Relaxed point defects in Ti2SiC (P63/mmc)

Each is one defect in a periodic cell, named by the atoms that it adds and removes. Nearby atoms may have rearranged, and its site needn't be the most stable one. Unless it was free, the lattice is the bulk crystal's, which may come from another functional.

One interstitial Al atom (AlC18Si18Ti36), relaxed in r2SCAN with the lattice free:
73
Lattice="-4.5756 -7.9414 0 -9.1666 0.0089 0 0 0 -12.8955" pbc="T T T"
C -10.722 -7.918 -12.881
C -7.664 -7.911 -12.894
C -4.611 -7.931 -12.851
C -9.22 -5.263 -12.868
C -3.098 -5.267 -12.87
C -7.675 -2.631 -12.879
C -4.609 -2.613 -12.871
C -6.156 -5.265 -12.804
Ti -6.149 -7.057 -11.662
Ti -12.242 -7.034 -11.71
Ti -9.208 -7.041 -11.729
Ti -10.743 -4.382 -11.728
Ti -7.697 -4.379 -11.664
Ti -4.606 -4.367 -11.657
Ti -9.201 -1.745 -11.725
Ti -6.142 -1.73 -11.718
Ti -3.088 -1.729 -11.743
Si -10.704 -6.183 -9.676
Si -7.719 -6.165 -9.676
Si -4.595 -6.169 -9.676
Si -9.278 -3.476 -9.676
Si -6.141 -3.468 -9.676
Si -3.041 -3.443 -9.676
Si -1.573 -0.938 -9.676
Si -7.629 -0.838 -9.676
Si -4.637 -0.844 -9.676
Ti -6.149 -7.057 -7.69
Ti -7.697 -4.379 -7.688
Ti -4.606 -4.367 -7.695
Ti -12.242 -7.034 -7.642
Ti -9.208 -7.041 -7.623
Ti -10.743 -4.382 -7.624
Ti -9.201 -1.745 -7.627
Ti -6.142 -1.73 -7.633
Ti -3.088 -1.729 -7.609
C -10.722 -7.918 -6.471
C -7.664 -7.911 -6.458
C -4.611 -7.931 -6.501
C -9.22 -5.263 -6.484
C -6.156 -5.265 -6.548
C -3.098 -5.267 -6.482
C -7.675 -2.631 -6.473
C -4.609 -2.613 -6.481
C -1.563 -2.624 -6.443
Ti -7.666 -6.106 -5.352
Ti -4.673 -6.138 -5.406
Ti -6.123 -3.541 -5.352
Ti -10.755 -6.16 -5.252
Ti -9.2 -3.527 -5.279
Ti -3.114 -3.506 -5.275
Ti -7.661 -0.877 -5.287
Ti -1.534 -0.834 -5.266
Ti -4.612 -0.847 -5.241
Al -13.059 -7.304 -3.228
Si -6.459 -7.034 -3.228
Si -9.089 -6.282 -3.228
Si -4.452 -4.689 -3.228
Si -10.845 -4.285 -3.228
Si -7.538 -4.175 -3.228
Si -5.48 -2.274 -3.228
Si -9.214 -1.896 -3.228
Si -2.904 -1.726 -3.228
Si -6.181 -0.012 -3.228
Ti -10.755 -6.16 -1.205
Ti -9.2 -3.527 -1.178
Ti -3.114 -3.506 -1.182
Ti -7.661 -0.877 -1.17
Ti -4.612 -0.847 -1.215
Ti -1.534 -0.834 -1.19
Ti -7.666 -6.106 -1.104
Ti -4.673 -6.138 -1.051
Ti -6.123 -3.541 -1.105
C -1.563 -2.624 -0.013
